Relaxed point defects in Bi4Sb2S9 (C2/c)

Each is one defect in a periodic cell, named by the atoms that it adds and removes. Nearby atoms may have rearranged, and its site needn't be the most stable one. Unless it was free, the lattice is the bulk crystal's, which may come from another functional.

V in place of one Bi atom (Bi23S54Sb12V, charge -4), relaxed in HSE06:
90
Lattice="11.3984 0 0.245 5.6992 11.5477 0.1225 0.2512 0 18.9568" pbc="T T T"
Bi 3.804 3.857 0.377
Bi 9.602 0.166 0.606
S 11.626 8.879 1.449
S 5.888 4.986 1.516
S 11.634 1.294 1.701
S 13.189 5.715 1.723
S 7.546 9.509 1.654
S 7.481 1.768 1.802
S 3.789 1.025 1.91
S 9.396 4.903 2.089
S 15.065 8.887 2.264
Sb 5.529 7.692 3.114
Sb 11.257 3.742 3.234
Sb 11.346 11.469 3.229
Bi 7.614 11.359 3.446
Bi 7.585 3.638 3.561
Bi 13.211 7.549 3.564
S 3.938 6.398 4.5
S 9.714 2.538 4.745
S 9.715 10.204 4.67
S 5.764 1.715 4.898
S 5.72 9.485 4.875
S 11.407 5.641 5.045
S 1.72 2.516 5.18
S 7.5 6.449 5.238
S 13.176 10.129 5.519
Bi 3.884 3.659 6.21
Bi 9.614 7.681 6.414
Sb 5.899 7.66 6.657
Bi 15.275 11.318 6.658
Sb 11.597 3.889 6.818
Sb 11.562 11.454 6.86
S 7.717 8.896 7.783
S 7.739 1.025 7.947
S 13.531 4.995 7.926
S 4.002 1.868 8.083
S 5.632 5.065 8.174
S 9.688 5.86 8.299
S 11.282 1.18 8.492
S 11.146 9.029 8.481
S 15.49 9.532 8.545
Bi 7.695 3.945 9.323
Bi 2.039 0.125 9.381
Bi 13.335 7.661 9.667
Bi 3.946 3.81 9.94
Bi 9.484 7.751 10.098
Bi 15.43 11.456 10.364
S 2.002 2.067 11.05
S 6.049 2.678 10.984
S 7.668 5.741 11.2
S 3.455 6.366 11.293
S 11.491 6.662 11.276
S 13.413 9.586 11.407
S 9.587 2.709 11.463
S 6.144 10.661 11.454
S 9.353 10.592 11.766
Sb 11.467 3.902 12.584
Sb 5.893 7.917 12.645
Sb 11.455 11.547 12.672
V 2.25 0.573 12.952
Bi 7.821 3.904 13.079
Bi 13.479 7.753 13.287
S 4.203 1.456 13.838
S 9.934 5.07 14.122
S 11.771 2.009 14.26
S 5.962 5.815 14.28
Bi 8.338 8.508 14.258
S 15.627 8.83 14.445
S 11.512 9.764 14.422
S 7.841 1.114 14.597
S 13.469 5.002 14.701
S 7.385 10.792 14.826
Bi 4.159 3.856 15.645
Bi 15.778 11.457 15.941
Sb 11.883 3.754 16.139
Sb 6.528 7.303 16.212
Sb 11.947 11.474 16.16
S 2.323 2.556 17.061
S 8.294 5.931 17.172
S 13.782 10.297 17.299
S 9.53 9.536 17.396
S 4.159 5.689 17.536
S 11.712 6.691 17.451
S 9.906 1.887 17.615
S 5.767 2.574 17.715
S 5.655 10.126 17.847
Bi 7.923 11.171 18.616
Bi 7.806 3.773 18.785
Bi 13.635 7.631 18.841
Bi 9.901 7.616 19.026

V in place of one Bi atom (Bi23S54Sb12V, charge -2, atomic moments summing to 2 μB), relaxed in HSE06:
90
Lattice="11.3984 0 0.245 5.6992 11.5477 0.1225 0.2512 0 18.9568" pbc="T T T"
Bi 3.871 3.932 0.312
Bi 9.551 0.086 0.472
Bi 9.53 7.728 0.455
S 5.918 5.112 1.411
S 11.601 8.906 1.526
S 11.63 1.227 1.568
S 7.546 1.955 1.626
S 7.542 9.596 1.641
S 13.216 5.747 1.745
S 3.713 1.177 1.934
S 9.391 5.053 2.098
S 15.084 8.868 2.158
Sb 5.598 0.048 3.058
Sb 5.576 7.741 3.073
Sb 11.268 3.866 3.231
Bi 7.564 3.747 3.53
Bi 7.604 11.42 3.51
Bi 13.294 7.583 3.602
S 4.003 6.435 4.479
S 9.675 2.584 4.634
S 9.746 10.274 4.591
S 5.773 1.805 4.846
S 5.749 9.522 4.862
S 11.467 5.638 5.002
S 1.748 2.536 5.109
S 7.473 6.449 5.201
S 13.28 10.292 5.388
Bi 3.883 3.72 6.228
Bi 9.594 7.624 6.331
Bi 15.363 11.476 6.58
Sb 5.916 7.697 6.659
Sb 11.599 3.834 6.785
Sb 11.65 11.51 6.774
S 7.783 1.138 7.842
S 7.8 8.84 7.815
S 13.491 4.979 7.929
S 3.997 1.907 8.101
S 5.605 5.109 8.187
S 9.744 5.798 8.179
S 11.368 8.96 8.305
S 11.262 1.298 8.533
S 15.542 9.667 8.476
Bi 7.682 3.997 9.292
Bi 1.969 0.113 9.434
Bi 13.498 7.846 9.396
Bi 3.944 3.773 9.927
Bi 9.741 7.651 10.021
Bi 9.605 0.032 10.186
S 6.075 2.702 10.984
S 11.82 6.432 11.034
S 7.722 5.848 11.143
S 2.126 1.983 11.16
S 13.293 9.615 11.287
S 3.918 6.634 11.362
S 5.971 10.665 11.383
S 9.541 2.74 11.482
S 9.187 10.268 11.781
Sb 11.507 3.799 12.591
Sb 5.777 7.836 12.574
Sb 11.084 11.491 12.691
V 1.936 0.262 12.939
Bi 7.792 4.003 13.002
Bi 13.446 7.734 13.074
S 9.969 5.044 14.127
S 3.942 1.07 14.188
S 11.649 1.885 14.301
S 5.926 5.97 14.294
S 15.523 8.958 14.265
S 11.583 9.724 14.439
S 7.598 1.253 14.625
S 13.431 4.951 14.643
S 7.492 9.138 14.715
Bi 4.153 3.827 15.542
Bi 9.711 0.105 15.699
Bi 9.631 7.875 15.68
Sb 11.876 3.69 16.102
Sb 5.967 7.723 16.118
Sb 11.753 11.512 16.219
S 2.375 2.56 17.012
S 7.897 6.575 17.212
S 13.671 10.348 17.331
S 4.064 5.725 17.403
S 9.849 1.939 17.589
S 9.81 9.62 17.601
S 5.82 2.642 17.657
S 11.413 6.466 17.706
S 5.753 10.338 17.668
Bi 7.876 3.822 18.761
Bi 13.479 7.578 18.832
Bi 7.833 11.452 18.751
